Relaxed structures from a DFT study of Ru(cyclo[CCHCHCHCH])(CH3)(CO)2 adsorbed on Ru(0001)

They can include metastable forms and reference structures, such as a clean host or a free molecule. Learned potentials proposed many of the starting structures, and made any amorphous part.

A slab (C8H7O2Ru101), relaxed in rev-vdW-DF2 with the first 50 atoms held:
118
Lattice="13.5531 0 0 -6.7765 11.7373 0 0 0 25" pbc="T T F"
Ru 0 1.565 6
Ru 2.711 1.565 6
Ru 5.421 1.565 6
Ru 8.132 1.565 6
Ru 10.842 1.565 6
Ru -1.355 3.912 6
Ru 1.355 3.912 6
Ru 4.066 3.912 6
Ru 6.777 3.912 6
Ru 9.487 3.912 6
Ru -2.711 6.26 6
Ru 0 6.26 6
Ru 2.711 6.26 6
Ru 5.421 6.26 6
Ru 8.132 6.26 6
Ru -4.066 8.607 6
Ru -1.355 8.607 6
Ru 1.355 8.607 6
Ru 4.066 8.607 6
Ru 6.776 8.607 6
Ru -5.421 10.955 6
Ru -2.711 10.955 6
Ru 0 10.955 6
Ru 2.711 10.955 6
Ru 5.421 10.955 6
Ru 1.355 0.782 8.138
Ru 4.066 0.782 8.138
Ru 6.777 0.782 8.138
Ru 9.487 0.782 8.138
Ru 12.198 0.782 8.138
Ru 0 3.13 8.138
Ru 2.711 3.13 8.138
Ru 5.421 3.13 8.138
Ru 8.132 3.13 8.138
Ru 10.843 3.13 8.138
Ru -1.355 5.477 8.138
Ru 1.355 5.477 8.138
Ru 4.066 5.477 8.138
Ru 6.777 5.477 8.138
Ru 9.487 5.477 8.138
Ru -2.711 7.825 8.138
Ru 0 7.825 8.138
Ru 2.711 7.825 8.138
Ru 5.421 7.825 8.138
Ru 8.132 7.825 8.138
Ru -4.066 10.172 8.138
Ru -1.355 10.172 8.138
Ru 1.355 10.172 8.138
Ru 4.066 10.172 8.138
Ru 6.777 10.172 8.138
Ru -0.001 1.572 10.272
Ru 2.713 1.566 10.275
Ru 5.419 1.566 10.269
Ru 8.132 1.562 10.277
Ru 10.834 1.57 10.277
Ru -1.357 3.916 10.267
Ru 1.351 3.915 10.28
Ru 4.066 3.91 10.275
Ru 6.778 3.908 10.277
Ru 9.488 3.916 10.282
Ru 5.422 6.249 10.256
Ru -2.716 6.263 10.274
Ru -0.004 6.26 10.267
Ru 2.704 6.258 10.272
Ru 8.133 6.264 10.262
Ru -4.069 8.605 10.262
Ru -1.358 8.605 10.282
Ru 1.347 8.612 10.277
Ru 4.074 8.619 10.28
Ru 6.779 8.606 10.263
Ru 2.725 10.947 10.291
Ru 5.415 10.943 10.279
Ru -5.411 10.96 10.255
Ru -2.706 10.956 10.277
Ru 0.003 10.957 10.277
Ru 1.398 0.802 12.322
Ru 4.066 0.778 12.339
Ru 6.777 0.782 12.339
Ru 9.452 0.796 12.34
Ru 2.71 3.131 12.337
Ru 5.425 3.133 12.34
Ru 8.132 3.125 12.341
Ru 0.014 3.155 12.33
Ru 10.822 3.165 12.332
Ru 4.07 5.432 12.322
Ru -1.358 5.479 12.344
Ru 1.341 5.453 12.33
Ru 6.771 5.451 12.321
Ru 9.484 5.472 12.338
Ru -2.707 7.83 12.338
Ru -0.04 7.825 12.332
Ru -4.045 10.191 12.321
Ru -1.351 10.175 12.34
Ru 1.326 10.196 12.34
Ru 12.194 0.853 12.354
Ru 2.649 7.794 12.354
Ru 5.416 7.787 12.378
Ru 8.124 7.829 12.421
Ru 6.807 10.197 12.376
Ru 4.056 10.179 12.543
C 3.992 8.452 13.976
C 5.521 11.103 13.976
C 7.679 8.091 14.419
O 12.324 0.512 14.476
O 3.011 7.856 14.476
Ru 5.665 9.255 14.685
H -4.982 10.111 14.92
H 6.377 6.318 14.958
C 6.764 7.302 15.228
C 7.913 9.29 15.208
H 3.416 10.555 15.598
C 4.247 10.068 16.119
C 6.403 8.016 16.401
C 7.125 9.266 16.387
H 3.862 9.24 16.724
H 4.771 10.806 16.737
H 5.739 7.669 17.188
H 7.101 10.028 17.162

A slab (C8H7O2Ru101), relaxed in rev-vdW-DF2 with the first 50 atoms held:
118
Lattice="13.5531 0 0 -6.7765 11.7373 0 0 0 25" pbc="T T F"
Ru 0 1.565 6
Ru 2.711 1.565 6
Ru 5.421 1.565 6
Ru 8.132 1.565 6
Ru 10.842 1.565 6
Ru -1.355 3.912 6
Ru 1.355 3.912 6
Ru 4.066 3.912 6
Ru 6.777 3.912 6
Ru 9.487 3.912 6
Ru -2.711 6.26 6
Ru 0 6.26 6
Ru 2.711 6.26 6
Ru 5.421 6.26 6
Ru 8.132 6.26 6
Ru -4.066 8.607 6
Ru -1.355 8.607 6
Ru 1.355 8.607 6
Ru 4.066 8.607 6
Ru 6.776 8.607 6
Ru -5.421 10.955 6
Ru -2.711 10.955 6
Ru 0 10.955 6
Ru 2.711 10.955 6
Ru 5.421 10.955 6
Ru 1.355 0.782 8.138
Ru 4.066 0.782 8.138
Ru 6.777 0.782 8.138
Ru 9.487 0.782 8.138
Ru 12.198 0.782 8.138
Ru 0 3.13 8.138
Ru 2.711 3.13 8.138
Ru 5.421 3.13 8.138
Ru 8.132 3.13 8.138
Ru 10.843 3.13 8.138
Ru -1.355 5.477 8.138
Ru 1.355 5.477 8.138
Ru 4.066 5.477 8.138
Ru 6.777 5.477 8.138
Ru 9.487 5.477 8.138
Ru -2.711 7.825 8.138
Ru 0 7.825 8.138
Ru 2.711 7.825 8.138
Ru 5.421 7.825 8.138
Ru 8.132 7.825 8.138
Ru -4.066 10.172 8.138
Ru -1.355 10.172 8.138
Ru 1.355 10.172 8.138
Ru 4.066 10.172 8.138
Ru 6.777 10.172 8.138
Ru -1.352 3.911 10.247
Ru 9.478 3.929 10.236
Ru 0.014 1.547 10.267
Ru 2.708 1.561 10.267
Ru 5.421 1.562 10.277
Ru 8.126 1.558 10.275
Ru 10.845 1.558 10.26
Ru 1.366 3.912 10.263
Ru 4.067 3.911 10.279
Ru 6.771 3.913 10.272
Ru -2.702 6.263 10.29
Ru -0.005 6.263 10.276
Ru 2.71 6.264 10.276
Ru 5.417 6.263 10.277
Ru 8.125 6.266 10.272
Ru -4.059 8.609 10.283
Ru -1.358 8.604 10.274
Ru 1.35 8.607 10.289
Ru 4.065 8.604 10.278
Ru 6.776 8.603 10.274
Ru -5.417 10.955 10.27
Ru -2.716 10.955 10.271
Ru 0.001 10.959 10.281
Ru 2.708 10.956 10.277
Ru 5.429 10.956 10.271
Ru 4.056 0.776 12.343
Ru 6.74 0.766 12.335
Ru 2.741 3.148 12.338
Ru 5.4 3.133 12.329
Ru 10.815 3.136 12.297
Ru 1.382 5.485 12.338
Ru 4.057 5.47 12.34
Ru 6.749 5.496 12.329
Ru 9.452 5.518 12.335
Ru -2.733 7.842 12.346
Ru 0.006 7.841 12.342
Ru 2.712 7.82 12.342
Ru 5.421 7.83 12.341
Ru 8.131 7.827 12.336
Ru 6.775 10.13 12.338
Ru -4.069 10.181 12.343
Ru -1.358 10.178 12.341
Ru 1.349 10.151 12.337
Ru 4.075 10.155 12.333
Ru 12.171 0.724 12.397
Ru 1.394 0.764 12.433
Ru 9.492 0.773 12.443
Ru 8.114 3.134 12.381
Ru 0.019 3.162 12.362
Ru -1.341 5.5 12.464
C 0.033 1.533 13.714
C 10.67 2.963 14.395
C 9.37 3.649 14.395
C 10.352 1.516 14.514
C 8.303 2.684 14.529
Ru -1.053 3.822 14.54
C -1.71 5.652 14.546
C 8.93 1.351 14.585
H 9.255 4.704 14.681
H 11.061 0.782 14.897
O -0.214 1.796 14.914
H 7.357 2.905 15.025
H 8.444 0.494 15.052
O -2.132 6.507 15.255
H 1.129 4.433 15.748
C 0.109 4.359 16.166
H -0.174 5.296 16.659
H 0.065 3.498 16.851

A slab (C8H7O2Ru101), relaxed in rev-vdW-DF2 with the first 50 atoms held:
118
Lattice="13.5531 0 0 -6.7765 11.7373 0 0 0 25" pbc="T T F"
Ru 0 1.565 6
Ru 2.711 1.565 6
Ru 5.421 1.565 6
Ru 8.132 1.565 6
Ru 10.842 1.565 6
Ru -1.355 3.912 6
Ru 1.355 3.912 6
Ru 4.066 3.912 6
Ru 6.777 3.912 6
Ru 9.487 3.912 6
Ru -2.711 6.26 6
Ru 0 6.26 6
Ru 2.711 6.26 6
Ru 5.421 6.26 6
Ru 8.132 6.26 6
Ru -4.066 8.607 6
Ru -1.355 8.607 6
Ru 1.355 8.607 6
Ru 4.066 8.607 6
Ru 6.776 8.607 6
Ru -5.421 10.955 6
Ru -2.711 10.955 6
Ru 0 10.955 6
Ru 2.711 10.955 6
Ru 5.421 10.955 6
Ru 1.355 0.782 8.138
Ru 4.066 0.782 8.138
Ru 6.777 0.782 8.138
Ru 9.487 0.782 8.138
Ru 12.198 0.782 8.138
Ru 0 3.13 8.138
Ru 2.711 3.13 8.138
Ru 5.421 3.13 8.138
Ru 8.132 3.13 8.138
Ru 10.843 3.13 8.138
Ru -1.355 5.477 8.138
Ru 1.355 5.477 8.138
Ru 4.066 5.477 8.138
Ru 6.777 5.477 8.138
Ru 9.487 5.477 8.138
Ru -2.711 7.825 8.138
Ru 0 7.825 8.138
Ru 2.711 7.825 8.138
Ru 5.421 7.825 8.138
Ru 8.132 7.825 8.138
Ru -4.066 10.172 8.138
Ru -1.355 10.172 8.138
Ru 1.355 10.172 8.138
Ru 4.066 10.172 8.138
Ru 6.777 10.172 8.138
Ru 8.129 1.572 10.225
Ru 10.852 1.571 10.249
Ru 0.005 1.563 10.277
Ru 2.7 1.566 10.268
Ru 5.402 1.571 10.255
Ru -1.348 3.917 10.276
Ru 1.353 3.914 10.274
Ru 4.066 3.918 10.273
Ru 6.784 3.917 10.284
Ru 9.477 3.898 10.286
Ru -2.708 6.26 10.282
Ru 0.001 6.263 10.276
Ru 2.704 6.264 10.281
Ru 5.421 6.265 10.267
Ru 8.124 6.259 10.269
Ru -4.069 8.605 10.273
Ru -1.362 8.603 10.284
Ru 1.356 8.617 10.281
Ru 4.071 8.607 10.289
Ru 6.776 8.604 10.272
Ru -5.423 10.95 10.281
Ru -2.72 10.945 10.278
Ru -0.004 10.949 10.264
Ru 5.422 10.948 10.28
Ru 2.713 10.961 10.28
Ru 1.355 0.778 12.343
Ru 4.014 0.8 12.317
Ru 6.695 0.759 12.309
Ru 12.24 0.802 12.324
Ru 0.007 3.131 12.339
Ru 2.697 3.127 12.33
Ru 10.889 3.145 12.334
Ru -1.356 5.472 12.34
Ru 1.363 5.479 12.343
Ru 4.033 5.494 12.328
Ru 9.531 5.487 12.326
Ru -2.727 7.812 12.335
Ru 0.011 7.806 12.334
Ru 2.711 7.804 12.338
Ru 5.446 7.799 12.344
Ru 8.126 7.813 12.345
Ru -4.091 10.165 12.338
Ru 6.796 10.166 12.338
Ru 9.563 0.794 12.368
Ru 5.412 3.097 12.38
Ru 6.778 5.505 12.425
Ru -1.379 10.138 12.381
Ru 4.088 10.137 12.388
Ru 1.349 10.168 12.369
Ru 8.177 3.105 12.46
C 6.93 4.229 14.017
C -0.165 11.485 14.109
C 2.905 11.549 14.125
Ru 8.067 0.974 14.501
C 5.87 3.358 14.559
O -0.972 10.673 14.558
O 3.638 10.685 14.59
C 8.169 3.808 14.66
H 9.061 4.436 14.741
H 4.854 3.717 14.761
C 6.486 2.464 15.535
C 7.864 2.801 15.677
H 5.911 1.893 16.263
H 1.397 10.604 16.267
C 1.381 11.693 16.383
H 8.448 2.655 16.587
H 9.089 0.281 16.871
H 7.292 0.247 16.993

A slab (C8H7O2Ru101), relaxed in rev-vdW-DF2 with the first 50 atoms held:
118
Lattice="13.5531 0 0 -6.7765 11.7373 0 0 0 25" pbc="T T F"
Ru 0 1.565 6
Ru 2.711 1.565 6
Ru 5.421 1.565 6
Ru 8.132 1.565 6
Ru 10.842 1.565 6
Ru -1.355 3.912 6
Ru 1.355 3.912 6
Ru 4.066 3.912 6
Ru 6.777 3.912 6
Ru 9.487 3.912 6
Ru -2.711 6.26 6
Ru 0 6.26 6
Ru 2.711 6.26 6
Ru 5.421 6.26 6
Ru 8.132 6.26 6
Ru -4.066 8.607 6
Ru -1.355 8.607 6
Ru 1.355 8.607 6
Ru 4.066 8.607 6
Ru 6.776 8.607 6
Ru -5.421 10.955 6
Ru -2.711 10.955 6
Ru 0 10.955 6
Ru 2.711 10.955 6
Ru 5.421 10.955 6
Ru 1.355 0.782 8.138
Ru 4.066 0.782 8.138
Ru 6.777 0.782 8.138
Ru 9.487 0.782 8.138
Ru 12.198 0.782 8.138
Ru 0 3.13 8.138
Ru 2.711 3.13 8.138
Ru 5.421 3.13 8.138
Ru 8.132 3.13 8.138
Ru 10.843 3.13 8.138
Ru -1.355 5.477 8.138
Ru 1.355 5.477 8.138
Ru 4.066 5.477 8.138
Ru 6.777 5.477 8.138
Ru 9.487 5.477 8.138
Ru -2.711 7.825 8.138
Ru 0 7.825 8.138
Ru 2.711 7.825 8.138
Ru 5.421 7.825 8.138
Ru 8.132 7.825 8.138
Ru -4.066 10.172 8.138
Ru -1.355 10.172 8.138
Ru 1.355 10.172 8.138
Ru 4.066 10.172 8.138
Ru 6.777 10.172 8.138
Ru -1.341 8.602 10.23
Ru -0.004 1.566 10.275
Ru 2.705 1.571 10.277
Ru 5.417 1.571 10.271
Ru 8.131 1.569 10.279
Ru 10.84 1.568 10.281
Ru -1.361 3.909 10.284
Ru 1.357 3.909 10.277
Ru 4.064 3.913 10.275
Ru 6.773 3.92 10.28
Ru 9.485 3.915 10.28
Ru -2.718 6.255 10.267
Ru 0.003 6.252 10.267
Ru 2.708 6.256 10.268
Ru 5.422 6.259 10.27
Ru 8.128 6.257 10.281
Ru -4.074 8.609 10.269
Ru 1.368 8.615 10.261
Ru 4.066 8.607 10.286
Ru 6.771 8.61 10.271
Ru -5.431 10.954 10.279
Ru -2.723 10.96 10.271
Ru 0.007 10.957 10.27
Ru 2.704 10.955 10.274
Ru 5.414 10.958 10.284
Ru 1.351 0.783 12.339
Ru 4.043 0.804 12.329
Ru 6.777 0.827 12.329
Ru 9.481 0.792 12.338
Ru 12.198 0.785 12.343
Ru -0.005 3.131 12.341
Ru 2.715 3.129 12.345
Ru 5.421 3.128 12.343
Ru 8.129 3.135 12.344
Ru 10.828 3.128 12.348
Ru -1.351 5.441 12.328
Ru 1.375 5.442 12.33
Ru 4.06 5.479 12.339
Ru 6.766 5.466 12.338
Ru 2.739 7.812 12.333
Ru 5.402 7.829 12.337
Ru -2.717 7.854 12.324
Ru -1.364 10.183 12.326
Ru 4.059 10.17 12.341
Ru 6.743 10.188 12.342
Ru 9.502 5.483 12.359
Ru 0.007 7.774 12.367
Ru 8.111 7.818 12.399
Ru -4.097 10.211 12.356
Ru 1.32 10.165 12.418
C -1.786 8.744 14.351
C -0.687 7.756 14.458
Ru -3.886 8.362 14.534
C 0.576 8.439 14.542
C 0.341 9.873 14.51
C -1.123 10.054 14.454
H -0.849 6.741 14.828
C 7.845 7.746 14.846
H 1.502 7.99 14.904
H -1.605 10.92 14.913
H 0.992 10.573 15.044
O 6.884 7.407 15.415
C -4.165 9.962 15.431
O -4.321 10.956 16.008
H -3.167 6.463 16.161
C -3.43 7.497 16.441
H -2.573 7.988 16.917
H -4.283 7.488 17.128
